Relaxed structures: Pnma CaH2(011) on Ia-3 La2O3(110)

2 cells of CaH2(011) on 1 of La2O3(110), with [11-1] along [1-1-1]; the film is strained by +5.0% and −3.7% in the plane and −0.3% along its normal. The learned potential PET-MAD placed the film on the substrate, for up to three pairs of terminations. DFT then relaxed up to 6 Å on each side of the interface, with the rest of the substrate held and the rest of the film rigid, and the same atoms of each slab alone.

The strained slab of Pnma CaH2(011) alone (48 Ca and 96 H atoms), relaxed in r2SCAN+rVV10:
144
Lattice="9.8162 0 0 -3.2721 9.2548 0 0 0 32" pbc="T T F"
H 3.824 2.226 7.095
H -0.531 3.01 7.092
H 7.101 6.856 7.094
H 2.747 7.637 7.096
H 0.447 0.541 7.577
H 6.477 2.126 7.573
H 3.723 5.169 7.575
H -0.063 6.76 7.578
Ca 1.673 2.47 7.85
Ca 5.07 0.329 7.85
Ca -1.472 4.961 7.85
Ca 4.948 7.097 7.85
Ca 8.412 1.473 8.574
Ca 4.987 3.563 8.574
Ca 1.874 6.098 8.577
Ca -1.558 8.192 8.576
H 2.96 0.74 8.717
H 0.587 4.324 8.718
H 6.234 5.366 8.717
H 3.858 8.95 8.718
H 2.968 3.406 9.627
H 7.892 3.429 9.628
H 6.242 8.03 9.63
H 1.351 8.054 9.63
H 5.332 1.547 9.939
H 0.616 1.818 9.939
H -1.212 6.175 9.94
H 3.888 6.446 9.94
H 7.95 1.006 10.755
H 5.271 4.158 10.754
H 1.405 5.632 10.755
H -1.273 8.786 10.755
Ca 3.146 1.457 10.924
Ca -0.027 3.909 10.926
Ca 6.419 6.082 10.924
Ca 3.246 8.538 10.925
Ca 0.051 0.218 11.709
Ca 6.652 2.614 11.711
Ca 3.323 4.847 11.709
Ca 0.109 7.241 11.71
H 1.881 3.137 11.89
H 7.783 4.543 11.889
H 5.153 7.763 11.89
H 1.239 9.172 11.889
H -0.595 2.295 12.657
H 4.48 2.529 12.654
H 2.677 6.922 12.657
H -2.064 7.156 12.654
H 6.797 0.544 13.091
H 2.053 0.768 13.089
H 0.253 5.171 13.091
H 5.325 5.395 13.089
H 6.773 3.166 13.877
H 2.841 4.553 13.875
H 0.229 7.794 13.877
H 6.113 9.18 13.875
Ca 4.592 0.501 14.037
Ca 1.359 2.864 14.038
Ca 7.865 5.129 14.037
Ca 4.631 7.492 14.038
Ca 8.096 1.571 14.835
Ca 4.785 3.835 14.835
Ca 1.552 6.199 14.835
Ca -1.76 8.462 14.835
H 3.298 2.143 14.998
H -0.63 3.532 14.996
H 6.57 6.77 14.998
H 2.642 8.16 14.996
H 0.814 1.298 15.785
H 5.889 1.533 15.783
H 4.086 5.926 15.785
H -0.655 6.16 15.783
H 1.662 4.175 16.219
H 6.734 4.399 16.217
H 4.934 8.802 16.219
H 0.19 9.026 16.217
H 8.182 2.17 17.006
H 4.25 3.557 17.004
H 1.638 6.797 17.006
H -2.294 8.184 17.004
Ca 2.768 1.868 17.167
Ca -0.543 4.132 17.166
Ca 6.04 6.495 17.167
Ca 2.729 8.76 17.166
Ca 9.505 0.575 17.963
Ca 6.194 2.838 17.964
Ca 2.961 5.202 17.963
Ca -0.351 7.466 17.964
H 4.707 1.146 18.127
H 0.779 2.536 18.124
H -1.837 5.774 18.127
H 4.051 7.163 18.124
H 2.223 0.302 18.914
H 7.298 0.536 18.911
H 5.495 4.929 18.914
H 0.754 5.164 18.911
H 3.071 3.179 19.348
H 8.143 3.402 19.346
H 6.343 7.806 19.348
H 1.599 8.03 19.346
H -0.22 1.156 20.099
H 5.676 2.554 20.1
H 3.052 5.784 20.099
H -0.869 7.182 20.1
Ca 4.223 0.855 20.305
Ca 0.899 3.094 20.303
Ca 7.496 5.482 20.305
Ca 4.171 7.721 20.303
Ca 7.588 1.785 21.081
Ca 4.415 4.238 21.081
Ca 1.044 6.412 21.081
Ca -2.129 8.865 21.081
H 6.139 0.071 21.241
H 2.274 1.547 21.241
H -0.405 4.699 21.241
H 5.546 6.174 21.241
H 6.938 3.873 22.041
H 2.227 4.155 22.043
H 0.394 8.501 22.041
H 5.499 8.782 22.043
H -0.345 2.264 22.364
H 4.587 2.304 22.365
H -1.957 6.931 22.365
H 2.927 6.891 22.364
H 1.33 0.319 23.269
H 6.979 1.37 23.27
H 4.602 4.946 23.269
H 0.435 5.997 23.27
Ca 2.565 2.138 23.436
Ca -0.865 4.228 23.434
Ca 5.837 6.765 23.436
Ca 2.407 8.855 23.434
Ca 9.029 0.743 24.165
Ca 5.878 3.227 24.165
Ca 2.485 5.37 24.165
Ca -0.666 7.855 24.165
H 3.831 0.526 24.414
H 1.073 3.57 24.416
H 7.103 5.153 24.414
H 4.345 8.197 24.416
H 8.072 2.675 24.945
H 3.735 3.482 24.946
H 1.527 7.303 24.945
H -2.809 8.109 24.946

The interface (48 Ca, 96 H, 40 La and 60 O atoms), relaxed in r2SCAN+rVV10:
244
Lattice="9.8162 0 0 -3.2721 9.2548 0 0 0 51.2" pbc="T T F"
O 5.573 0.933 6.835
La 1.867 5.608 6.784
O 5.866 8.563 6.881
La 4.71 3.201 7.024
O 4.21 5.542 6.967
La -1.835 7.83 6.992
O -0.43 5.976 7.075
La 7.859 1.274 7.187
O 2.182 3.456 7.188
O 6.941 3.511 7.282
O -0.828 9.176 8.5
La 4.751 7.072 8.582
O 2.235 6.875 8.665
O -0.577 2.401 8.81
La -1.573 4.601 8.805
O 7.155 6.83 8.905
La 1.604 9.248 8.856
La 1.767 2.192 9.118
O 4.268 2.349 9.137
O 7.274 0.117 9.152
O 7.106 3.474 10.728
O 4.337 5.976 10.718
La -1.453 7.955 10.696
O -0.543 5.659 10.838
La 8.341 1.429 10.894
La 1.822 6.041 10.895
O 0.886 0.883 11.045
O 2.224 3.686 10.966
O 0.866 8.359 11.03
La 4.739 3.617 11.103
La 7.994 4.759 12.647
O 4.167 9.246 12.575
O -2.488 7.166 12.664
O 4.056 2.019 12.786
La 1.636 2.314 12.875
La 4.908 6.941 12.875
O -0.784 2.609 12.965
O 2.488 6.716 13.086
La 1.822 9.123 13.103
O 5.649 4.636 13.175
La 8.367 1.025 14.65
O 2.377 3.726 14.721
O -0.895 5.52 14.736
O 1.041 0.953 14.811
La 4.722 3.207 14.879
La -1.823 7.834 14.879
O 0.551 8.241 14.947
O 5.993 1.169 15.036
O 5.503 7.937 15.022
La 1.45 5.916 15.107
O 5.76 4.558 16.582
O 8.775 2.271 16.672
La 1.45 2.446 16.654
O 2.721 7.071 16.793
La 4.908 0 16.883
La -1.636 4.627 16.883
O 3.823 2.184 16.972
La 5.095 6.809 17.111
O -2.231 6.984 17.093
O 0.784 4.697 17.183
O 1.041 1.318 18.743
La 5.095 3.339 18.658
O 0.551 8.085 18.729
O 5.993 1.014 18.818
La 8.367 1.421 18.886
La 1.822 6.048 18.886
O 7.439 3.735 19.029
O 4.167 5.529 19.044
O 5.503 8.302 18.954
La -1.823 8.23 19.115
O 0.902 4.639 20.591
La 4.714 0.135 20.677
O 4.069 2.544 20.686
La 1.65 2.333 20.846
O 7.348 6.631 20.785
La 4.917 6.932 20.888
O 2.485 7.25 21.011
O 9.056 2.1 21.078
La -1.433 4.491 21.084
O 2.369 0.022 21.205
La 1.836 5.682 22.727
O 5.693 8.305 22.714
O 5.611 0.893 22.8
O 4.292 5.576 22.804
La 4.713 3.215 22.927
La -1.812 7.814 22.923
O 2.188 3.293 23.025
O 7.102 3.615 22.963
La 8.011 1.256 23.113
O -0.561 5.75 23.058
O -0.731 9.101 24.601
La 4.736 7.033 24.673
La -1.632 4.62 24.781
O 2.25 6.802 24.817
La 4.998 0.005 24.931
O -0.641 2.36 24.92
O 4.145 9.228 24.943
La 1.834 2.053 24.959
O 7.136 6.764 25.04
O 4.258 2.393 25.091
H 4.433 5.225 26.405
H -0.285 5.601 26.557
Ca -1.352 7.909 26.632
H 0.959 0.781 26.776
Ca 8.415 0.824 26.774
H 6.043 0.991 26.803
H 1.282 3.478 26.843
H 6.93 4.541 26.913
Ca 2.143 5.67 26.965
H 3.581 0.443 27.072
Ca 5.21 3.029 27.134
H 3.861 7.662 27.084
H 6.453 8.285 27.882
H 0.794 7.22 27.967
H 7.399 2.423 28.109
Ca 5.501 6.32 28.15
H 3.358 3.771 28.179
Ca -0.983 4.13 28.215
Ca 2.178 1.87 28.341
Ca 2.193 8.846 28.358
H -1.839 6.161 29.034
H 0.035 1.936 29.127
H 3.288 6.399 29.128
H 4.748 1.625 29.174
H 5.673 4.399 29.465
H 0.903 4.67 29.457
H -0.924 9.124 29.539
H 7.405 0.029 29.565
H 8.214 3.853 30.305
Ca 0.147 6.791 30.34
H 5.583 7.064 30.251
Ca -3.172 9.026 30.318
Ca 6.752 2.169 30.403
H 2.321 2.497 30.387
Ca 3.412 4.418 30.404
H 1.611 8.444 30.383
Ca 6.912 5.49 31.243
Ca 3.638 0.873 31.289
Ca 0.329 3.127 31.27
H -1.82 7.457 31.349
Ca 3.602 7.719 31.262
H 8.673 1.422 31.378
H 4.761 2.842 31.395
H 2.085 6.044 31.376
H 6.164 0.593 32.172
H 1.423 0.827 32.17
H -0.381 5.22 32.172
H 4.695 5.454 32.17
H 7.011 3.469 32.607
H 2.268 3.693 32.604
H 0.467 8.097 32.607
H 5.54 8.321 32.604
H 3.715 1.464 33.393
H -0.217 2.851 33.391
H 6.987 6.091 33.393
H 3.055 7.478 33.391
Ca 8.118 1.162 33.554
Ca 4.807 3.427 33.553
Ca 1.573 5.79 33.554
Ca -1.737 8.054 33.553
Ca 1.727 2.133 34.351
Ca -1.506 4.496 34.35
Ca 4.999 6.76 34.351
Ca 1.767 9.124 34.35
H 0.24 0.441 34.514
H 6.128 1.83 34.512
H 3.513 5.068 34.514
H -0.416 6.458 34.512
H 1.028 4.224 35.301
H 6.104 4.458 35.298
H 4.301 8.851 35.301
H -0.44 9.085 35.298
H 8.421 2.473 35.735
H 3.677 2.697 35.733
H 1.876 7.1 35.735
H 6.949 7.324 35.733
H 5.124 0.468 36.521
H 1.192 1.854 36.52
H -1.42 5.095 36.521
H 4.464 6.482 36.52
Ca 9.527 0.166 36.683
Ca 6.216 2.43 36.682
Ca 2.983 4.793 36.683
Ca -0.328 7.058 36.682
Ca 3.136 1.136 37.48
Ca -0.096 3.5 37.479
Ca 6.408 5.764 37.48
Ca 3.176 8.127 37.479
H 7.537 0.834 37.64
H 4.922 4.072 37.642
H 0.993 5.461 37.64
H -1.623 8.699 37.642
H 2.438 3.227 38.43
H 7.513 3.462 38.427
H 5.71 7.855 38.43
H 0.969 8.089 38.427
H 0.013 1.476 38.864
H 5.086 1.7 38.862
H 3.286 6.104 38.864
H -1.458 6.328 38.862
H 2.618 0.852 39.615
H -0.006 4.082 39.615
H 5.89 5.48 39.615
H 3.266 8.709 39.615
Ca 7.657 1.392 39.819
Ca 4.438 3.78 39.821
Ca 1.113 6.019 39.819
Ca -2.106 8.408 39.821
Ca 4.531 0.082 40.596
Ca 1.357 2.536 40.597
Ca 7.803 4.71 40.596
Ca 4.629 7.163 40.597
H 6.354 2.997 40.756
H 2.488 4.472 40.757
H -0.191 7.624 40.756
H 5.76 9.1 40.757
H 3.881 2.171 41.557
H -0.831 2.453 41.559
H 7.153 6.799 41.557
H 2.441 7.08 41.559
H 1.53 0.602 41.881
H 6.414 0.562 41.88
H -0.131 5.189 41.88
H 4.802 5.229 41.881
H 1.544 3.244 42.785
H 7.193 4.295 42.786
H 4.816 7.872 42.785
H 0.649 8.922 42.786
Ca 5.894 2.526 42.949
Ca -0.65 7.153 42.949
Ca 9.323 0.436 42.952
Ca 2.779 5.063 42.952
Ca 2.82 1.525 43.681
Ca -0.573 3.668 43.681
Ca 6.092 6.152 43.681
Ca 2.699 8.296 43.681
H 7.832 1.868 43.932
H 4.046 3.451 43.93
H 1.287 6.495 43.932
H -2.498 8.078 43.93
H 5.014 0.973 44.461
H 0.677 1.78 44.462
H -1.53 5.6 44.461
H 3.949 6.407 44.462
